Relaxed structures from a DFT study of Zr3Al (Pm-3m)

They can include metastable forms and reference structures, such as a clean host or a free molecule. Learned potentials proposed many of the starting structures, and made any amorphous part.

A crystal (Zr3Al), relaxed in rev-vdW-DF2:
{"group": "Pm-3m", "cell": {"a": 4.358}, "sites": [["Al", "1a", 0, 0, 0], ["Zr", "3c", 0, 0.5, 0.5]]}
